Relaxed structures from a DFT study of interstitial Ag at the coherent twin boundary on (111) in Si (Fd-3m)

They can include metastable forms, forms that only their symmetry keeps from distorting, and reference structures, such as a clean host or a free molecule. Many lattices were held, and may come from another functional. Learned potentials proposed many of the starting structures, and made any amorphous part.

A periodic cell with the fault and a point defect at one site (1 Ag and 288 Si atoms, charge +1), relaxed in r2SCAN:
289
Lattice="11.54 -6.6626 0 0 13.3252 0 0 0 37.7229" pbc="T T T"
Si 9.613 -3.333 2.322
Si 3.846 -0.028 2.305
Si 7.695 -0.005 2.324
Si 11.536 -0.001 2.322
Si 1.902 3.339 2.305
Si 5.789 3.339 2.305
Si 9.619 3.329 2.322
Si 3.846 6.661 2.324
Si 7.695 6.661 2.322
Si 11.537 6.658 2.324
Si 1.922 9.987 2.322
Si 5.769 9.987 2.322
Si 3.846 2.217 2.998
Si 11.533 -4.447 3.107
Si 5.773 -1.119 3.106
Si 9.617 -1.115 3.111
Si 7.699 2.216 3.107
Si 9.614 5.548 3.111
Si 1.921 5.554 3.106
Si 5.771 5.554 3.106
Si -0.001 8.88 3.111
Si 3.846 8.881 3.111
Si 7.693 8.88 3.111
Si 1.918 12.206 3.106
Si 3.847 2.216 5.325
Si 11.519 -4.435 5.462
Si 5.77 -1.138 5.461
Si 9.614 -1.113 5.466
Si 7.713 2.227 5.462
Si 9.617 5.549 5.467
Si 1.903 5.56 5.462
Si 5.788 5.561 5.462
Si -0.001 8.879 5.467
Si 3.846 8.878 5.466
Si 7.692 8.88 5.467
Si 1.921 12.187 5.462
Si 1.882 1.082 6.226
Si 5.81 1.083 6.225
Si 3.846 4.484 6.226
Si 7.699 -2.229 6.258
Si 11.534 -2.222 6.26
Si 9.623 1.104 6.258
Si 7.697 4.44 6.26
Si 11.533 4.433 6.258
Si 1.922 7.776 6.258
Si 5.77 7.776 6.258
Si 9.609 7.766 6.258
Si 3.846 11.095 6.259
Ag 3.845 2.219 7.809
Si 7.7 -2.245 8.612
Si 11.521 -2.215 8.611
Si 9.638 1.109 8.612
Si 7.709 4.447 8.611
Si 11.53 4.418 8.612
Si 1.909 7.787 8.612
Si 5.782 7.787 8.612
Si 9.593 7.772 8.612
Si 3.845 11.08 8.611
Si 1.812 1.043 8.663
Si 5.878 1.043 8.663
Si 3.845 4.566 8.663
Si 5.775 -3.328 9.418
Si 9.617 -3.343 9.418
Si 7.778 -0.053 9.449
Si 3.845 -0.048 9.444
Si 1.884 3.35 9.445
Si 5.807 3.349 9.445
Si 9.613 3.319 9.418
Si 11.453 6.61 9.449
Si 0.007 6.66 9.418
Si 7.684 6.66 9.418
Si 3.846 6.758 9.449
Si 1.916 9.996 9.418
Si 5.77 -3.332 11.792
Si 9.617 -3.338 11.792
Si 3.845 -0.003 11.812
Si 7.704 -0.01 11.815
Si 1.922 3.327 11.812
Si 5.769 3.328 11.812
Si 9.614 3.325 11.792
Si 0.002 6.659 11.792
Si 3.846 6.672 11.816
Si 7.689 6.659 11.792
Si 11.527 6.652 11.816
Si 1.921 9.993 11.792
Si 7.695 -2.232 12.589
Si 11.535 -2.223 12.585
Si 1.917 1.104 12.585
Si 5.773 1.104 12.585
Si 9.624 1.108 12.589
Si 3.846 4.443 12.585
Si 7.696 4.44 12.585
Si 11.536 4.43 12.589
Si 1.917 7.776 12.589
Si 5.774 7.776 12.589
Si 9.607 7.771 12.589
Si 3.845 11.097 12.584
Si 7.694 -2.227 14.941
Si 11.539 -2.224 14.937
Si 1.92 1.105 14.938
Si 5.772 1.105 14.938
Si 9.619 1.107 14.941
Si 3.846 4.441 14.938
Si 7.694 4.439 14.937
Si 11.539 4.436 14.941
Si 1.921 7.772 14.941
Si 5.772 7.772 14.941
Si 9.613 7.77 14.941
Si 3.846 11.1 14.937
Si 11.538 -4.445 15.719
Si 5.77 -1.116 15.719
Si 9.616 -1.114 15.72
Si 3.846 2.217 15.714
Si 7.695 2.218 15.719
Si 1.922 5.55 15.719
Si 5.771 5.55 15.719
Si 9.616 5.549 15.721
Si 0 8.88 15.726
Si 3.846 8.88 15.72
Si 7.693 8.88 15.726
Si 1.923 12.21 15.719
Si 5.771 -1.114 18.073
Si 9.617 -1.114 18.074
Si 0 2.217 18.073
Si 3.847 2.217 18.07
Si 7.694 2.217 18.073
Si 1.924 5.549 18.073
Si 5.771 5.549 18.073
Si 9.617 5.548 18.074
Si 0 8.88 18.078
Si 3.847 8.88 18.074
Si 7.694 8.88 18.078
Si 1.924 12.211 18.073
Si 9.618 -3.335 18.856
Si 3.847 -0.003 18.853
Si 7.694 -0.004 18.855
Si 1.924 3.328 18.854
Si 5.77 3.328 18.854
Si 9.616 3.328 18.856
Si 0.001 6.658 18.857
Si 3.847 6.659 18.855
Si 7.694 6.658 18.856
Si 1.924 9.991 18.856
Si 5.77 9.991 18.856
Si 0 13.321 18.855
Si 9.618 -3.335 21.21
Si 3.848 -0.003 21.208
Si 7.694 -0.003 21.209
Si 1.925 3.328 21.208
Si 5.771 3.328 21.208
Si 9.617 3.328 21.21
Si 0.001 6.659 21.21
Si 3.848 6.659 21.209
Si 7.694 6.659 21.21
Si 1.925 9.991 21.21
Si 5.771 9.991 21.21
Si 0.001 13.322 21.209
Si 7.694 -2.224 21.991
Si 1.924 1.107 21.99
Si 5.771 1.107 21.99
Si 9.617 1.107 21.991
Si 0.002 4.438 21.991
Si 3.848 4.439 21.99
Si 7.694 4.438 21.991
Si 1.924 7.77 21.991
Si 5.771 7.77 21.991
Si 9.618 7.77 21.991
Si 0.001 11.101 21.991
Si 3.848 11.102 21.991
Si 7.695 -2.224 24.345
Si 1.925 1.107 24.344
Si 5.771 1.107 24.344
Si 9.618 1.107 24.345
Si 0.002 4.438 24.345
Si 3.848 4.438 24.344
Si 7.694 4.438 24.344
Si 1.925 7.77 24.344
Si 5.771 7.77 24.344
Si 9.618 7.77 24.345
Si 0.001 11.101 24.345
Si 3.848 11.102 24.344
Si 5.771 -1.114 25.125
Si 9.618 -1.114 25.126
Si 0.001 2.218 25.125
Si 3.848 2.218 25.125
Si 7.694 2.218 25.125
Si 1.925 5.549 25.125
Si 5.771 5.549 25.125
Si 9.618 5.549 25.125
Si 0.001 8.88 25.125
Si 3.848 8.881 25.125
Si 7.694 8.88 25.125
Si 1.924 12.212 25.125
Si 5.771 -1.113 27.477
Si 9.618 -1.114 27.477
Si 0.001 2.218 27.477
Si 3.848 2.218 27.477
Si 7.694 2.218 27.477
Si 1.925 5.549 27.477
Si 5.771 5.549 27.477
Si 9.618 5.549 27.477
Si 0.001 8.88 27.477
Si 3.848 8.881 27.477
Si 7.695 8.88 27.477
Si 1.925 12.212 27.477
Si 9.618 -3.335 28.262
Si 3.848 -0.003 28.262
Si 7.694 -0.003 28.261
Si 1.925 3.328 28.262
Si 5.771 3.328 28.262
Si 9.618 3.328 28.262
Si 0.001 6.66 28.262
Si 3.848 6.66 28.261
Si 7.694 6.66 28.262
Si 1.924 9.991 28.262
Si 5.771 9.991 28.262
Si 0.001 13.322 28.262
Si 9.617 -3.334 30.635
Si 3.847 -0.003 30.635
Si 7.694 -0.003 30.634
Si 1.924 3.328 30.635
Si 5.771 3.328 30.635
Si 9.617 3.328 30.635
Si 0 6.66 30.635
Si 3.847 6.659 30.634
Si 7.694 6.66 30.635
Si 1.924 9.991 30.635
Si 5.771 9.991 30.635
Si 0.001 13.322 30.634
Si 5.771 -1.113 31.419
Si 9.617 -1.113 31.419
Si 0.001 2.218 31.419
Si 3.848 2.218 31.42
Si 7.694 2.218 31.419
Si 1.924 5.549 31.419
Si 5.771 5.549 31.419
Si 9.618 5.55 31.419
Si 0.001 8.881 31.42
Si 3.848 8.88 31.418
Si 7.694 8.881 31.42
Si 1.924 12.212 31.419
Si 5.77 -1.114 33.771
Si 9.615 -1.113 33.77
Si 0 2.218 33.771
Si 3.847 2.218 33.773
Si 7.694 2.218 33.771
Si 1.923 5.549 33.771
Si 5.77 5.549 33.771
Si 9.619 5.55 33.77
Si 0 8.88 33.772
Si 3.847 8.878 33.77
Si 7.694 8.88 33.772
Si 1.923 12.211 33.771
Si 11.538 -2.223 34.549
Si 7.696 4.44 34.549
Si 3.847 11.098 34.549
Si 7.693 -2.224 34.554
Si 1.923 1.107 34.552
Si 5.771 1.107 34.552
Si 9.617 1.107 34.554
Si 3.847 4.439 34.552
Si 1.923 7.769 34.553
Si 5.77 7.769 34.553
Si 9.617 7.77 34.554
Si 0.001 11.101 34.554
Si 7.692 -2.224 36.908
Si 11.534 -2.221 36.901
Si 1.921 1.105 36.906
Si 5.772 1.106 36.906
Si 9.616 1.108 36.908
Si 3.846 4.441 36.906
Si 7.699 4.442 36.901
Si 1.922 7.769 36.908
Si 5.77 7.769 36.908
Si 9.617 7.77 36.908
Si 0 11.101 36.908
Si 3.846 11.094 36.901
Si 9.615 -3.334 37.691
Si 3.846 -0.011 37.677
Si 7.694 -0.004 37.692
Si 11.539 -0.003 37.69
Si 1.917 3.331 37.677
Si 5.776 3.331 37.676
Si 9.617 3.328 37.69
Si 3.846 6.66 37.692
Si 7.694 6.66 37.69
Si 11.539 6.658 37.692
Si 1.923 9.989 37.69
Si 5.77 9.989 37.69

A periodic cell with the fault and a point defect at one site (1 Ag and 288 Si atoms, charge +1), relaxed in r2SCAN:
289
Lattice="11.54 -6.6626 0 0 13.3252 0 0 0 37.7229" pbc="T T T"
Si 5.76 -3.325 2.311
Si 9.614 -3.326 2.316
Si 0 0 2.318
Si 3.852 0.001 2.316
Si 7.694 0.001 2.321
Si 1.926 3.336 2.316
Si 5.78 3.338 2.31
Si 9.614 3.327 2.316
Si 0 6.652 2.31
Si 3.847 6.663 2.321
Si 7.688 6.663 2.316
Si 1.926 9.99 2.316
Si 7.684 -4.435 3.082
Si 1.925 -1.111 3.089
Si 5.772 -1.109 3.108
Si 9.616 -1.109 3.107
Si 0.001 2.223 3.089
Si 3.857 2.227 3.082
Si 7.694 2.22 3.107
Si 1.925 5.553 3.107
Si 5.769 5.554 3.108
Si 9.616 5.552 3.089
Si 0 8.873 3.082
Si 3.847 8.883 3.108
Si 7.605 -4.391 5.43
Si 1.962 -1.133 5.439
Si 0 2.266 5.439
Si 3.935 2.272 5.43
Si 9.578 5.53 5.439
Si 0 8.782 5.43
Si 5.767 -1.102 5.463
Si 9.612 -1.118 5.463
Si 7.702 2.22 5.463
Si 1.929 5.545 5.463
Si 5.773 5.561 5.463
Si 3.838 8.883 5.463
Si 9.502 -5.486 6.216
Si 2.039 1.177 6.216
Si 0 10.972 6.216
Si 3.865 -2.23 6.268
Si 7.685 -2.2 6.264
Si 5.793 1.108 6.264
Si 9.603 1.092 6.264
Si 7.676 4.432 6.268
Si 0.001 4.462 6.268
Si 3.856 4.463 6.264
Si 1.937 7.755 6.264
Si 5.748 7.771 6.264
Ag 0 0 7.038
Si 9.576 -5.529 8.648
Si 3.851 -2.223 8.619
Si 7.687 -2.217 8.618
Si 1.964 1.134 8.648
Si 5.777 1.114 8.618
Si 9.616 1.103 8.618
Si 0 4.446 8.619
Si 3.853 4.446 8.618
Si 7.689 4.439 8.619
Si 1.923 7.765 8.618
Si 5.763 7.776 8.618
Si 0 11.057 8.648
Si 5.772 -3.332 9.414
Si 9.615 -3.309 9.419
Si 3.867 -0.01 9.419
Si 7.694 0 9.412
Si 5.769 3.331 9.414
Si 9.598 3.318 9.419
Si 1.926 3.354 9.419
Si 0 6.664 9.414
Si 3.847 6.663 9.412
Si 7.673 6.653 9.419
Si 1.942 9.981 9.419
Si 0 0 9.543
Si 5.772 -3.332 11.788
Si 9.618 -3.324 11.792
Si 3.853 -0.004 11.792
Si 7.694 0 11.787
Si 1.923 3.339 11.792
Si 5.769 3.33 11.788
Si 9.61 3.328 11.792
Si 0 6.664 11.788
Si 3.847 6.662 11.787
Si 7.687 6.658 11.792
Si 1.93 9.99 11.792
Si 0 0 11.895
Si 9.597 -5.541 12.592
Si 3.85 -2.223 12.581
Si 7.691 -2.219 12.578
Si 1.943 1.121 12.592
Si 5.773 1.111 12.578
Si 9.616 1.107 12.578
Si 0 4.445 12.581
Si 3.849 4.443 12.578
Si 7.69 4.439 12.581
Si 1.924 7.77 12.578
Si 5.767 7.773 12.578
Si 0 11.081 12.592
Si 9.611 -5.549 14.943
Si 3.849 -2.222 14.933
Si 7.693 -2.22 14.931
Si 1.93 1.114 14.943
Si 5.772 1.11 14.931
Si 9.617 1.109 14.931
Si 0.001 4.443 14.933
Si 3.848 4.442 14.931
Si 7.693 4.441 14.933
Si 1.924 7.772 14.931
Si 5.769 7.773 14.931
Si 0.001 11.098 14.943
Si 7.688 -4.439 15.719
Si 1.925 -1.112 15.715
Si 5.771 -1.11 15.715
Si 9.616 -1.111 15.715
Si 0 2.223 15.715
Si 3.853 2.224 15.719
Si 7.694 2.22 15.715
Si 1.925 5.552 15.715
Si 5.77 5.553 15.715
Si 9.615 5.551 15.715
Si 0 8.877 15.719
Si 3.846 8.883 15.715
Si 7.692 -4.441 18.072
Si 1.924 -1.111 18.07
Si 5.771 -1.11 18.069
Si 9.617 -1.111 18.069
Si 0 2.221 18.069
Si 3.849 2.222 18.072
Si 7.694 2.22 18.069
Si 1.924 5.552 18.069
Si 5.77 5.552 18.069
Si 9.617 5.552 18.069
Si 0 8.881 18.072
Si 3.847 8.883 18.069
Si 5.769 -3.33 18.853
Si 9.617 -3.331 18.852
Si 0 0 18.851
Si 3.847 0 18.851
Si 7.694 0 18.851
Si 1.924 3.331 18.851
Si 5.772 3.332 18.853
Si 9.617 3.331 18.851
Si 0 6.661 18.853
Si 3.847 6.663 18.851
Si 7.693 6.663 18.852
Si 1.924 9.993 18.852
Si 5.769 -3.331 21.206
Si 9.617 -3.331 21.206
Si 0 0 21.205
Si 3.847 0 21.205
Si 7.693 0 21.205
Si 1.923 3.332 21.205
Si 5.771 3.332 21.206
Si 9.617 3.332 21.205
Si 0 6.662 21.206
Si 3.847 6.663 21.205
Si 7.693 6.663 21.206
Si 1.923 9.994 21.205
Si 9.617 -5.552 21.987
Si 3.846 -2.22 21.988
Si 7.693 -2.221 21.987
Si 1.923 1.111 21.987
Si 5.77 1.111 21.987
Si 9.617 1.111 21.987
Si 0 4.442 21.988
Si 3.847 4.442 21.987
Si 7.694 4.442 21.988
Si 1.923 7.773 21.987
Si 5.77 7.773 21.988
Si 0 11.105 21.987
Si 9.616 -5.552 24.341
Si 3.846 -2.22 24.341
Si 7.693 -2.22 24.341
Si 1.923 1.111 24.341
Si 5.77 1.111 24.341
Si 9.616 1.111 24.341
Si 0 4.442 24.341
Si 3.846 4.442 24.341
Si 7.693 4.442 24.341
Si 1.923 7.774 24.341
Si 5.77 7.774 24.341
Si 0 11.105 24.341
Si 7.693 -4.441 25.122
Si 1.923 -1.11 25.122
Si 5.77 -1.11 25.122
Si 9.616 -1.11 25.122
Si 0 2.221 25.122
Si 3.846 2.221 25.122
Si 7.693 2.221 25.122
Si 1.923 5.553 25.122
Si 5.77 5.553 25.122
Si 9.616 5.553 25.122
Si 0 8.884 25.122
Si 3.846 8.884 25.123
Si 7.693 -4.441 27.474
Si 1.923 -1.11 27.474
Si 5.77 -1.11 27.474
Si 9.616 -1.11 27.474
Si 0 2.222 27.474
Si 3.846 2.222 27.474
Si 7.693 2.222 27.474
Si 1.923 5.553 27.474
Si 5.77 5.553 27.474
Si 9.616 5.553 27.474
Si 0 8.884 27.474
Si 3.846 8.885 27.474
Si 5.77 -3.33 28.259
Si 9.616 -3.331 28.259
Si -0.001 0.001 28.259
Si 3.846 0.001 28.259
Si 7.693 0.001 28.259
Si 1.923 3.332 28.259
Si 5.769 3.332 28.259
Si 9.616 3.332 28.259
Si 0 6.663 28.259
Si 3.846 6.663 28.259
Si 7.693 6.663 28.259
Si 1.923 9.995 28.259
Si 5.77 -3.331 30.632
Si 9.616 -3.331 30.632
Si -0.001 0.001 30.63
Si 3.846 0.001 30.632
Si 7.693 0.001 30.631
Si 1.923 3.332 30.632
Si 5.769 3.332 30.632
Si 9.616 3.332 30.632
Si -0.001 6.664 30.632
Si 3.846 6.663 30.631
Si 7.693 6.663 30.632
Si 1.923 9.995 30.632
Si 7.693 -4.441 31.417
Si 1.922 -1.109 31.416
Si 5.77 -1.11 31.416
Si 9.616 -1.11 31.416
Si 0 2.221 31.416
Si 3.846 2.222 31.417
Si 7.693 2.222 31.416
Si 1.923 5.553 31.416
Si 5.77 5.553 31.416
Si 9.617 5.553 31.416
Si 0 8.885 31.417
Si 3.846 8.884 31.416
Si 7.693 -4.441 33.769
Si 1.922 -1.109 33.768
Si 5.77 -1.109 33.768
Si 9.616 -1.11 33.768
Si 0 2.221 33.768
Si 3.846 2.222 33.769
Si 7.693 2.222 33.768
Si 1.923 5.553 33.768
Si 5.77 5.553 33.768
Si 9.617 5.554 33.768
Si 0 8.884 33.769
Si 3.846 8.884 33.768
Si 3.845 -2.219 34.547
Si 7.693 -2.22 34.55
Si 5.77 1.111 34.55
Si 9.616 1.111 34.55
Si 0 4.442 34.547
Si 3.847 4.443 34.55
Si 7.694 4.443 34.547
Si 1.923 7.774 34.55
Si 5.769 7.774 34.55
Si 9.617 -5.551 34.55
Si 1.923 1.111 34.55
Si 0 11.106 34.55
Si 9.616 -5.551 36.905
Si 3.845 -2.219 36.9
Si 7.692 -2.219 36.903
Si 1.924 1.112 36.905
Si 5.772 1.112 36.903
Si 9.616 1.109 36.903
Si 0 4.44 36.9
Si 3.848 4.444 36.903
Si 7.696 4.444 36.9
Si 1.924 7.772 36.903
Si 5.768 7.774 36.903
Si 0 11.104 36.905
Si 5.767 -3.328 37.681
Si 9.616 -3.33 37.685
Si 0 0.001 37.685
Si 3.848 0.002 37.685
Si 7.694 0.001 37.689
Si 1.925 3.333 37.685
Si 5.774 3.334 37.681
Si 9.617 3.331 37.685
Si 0 6.659 37.681
Si 3.847 6.664 37.689
Si 7.692 6.664 37.685
Si 1.924 9.993 37.685
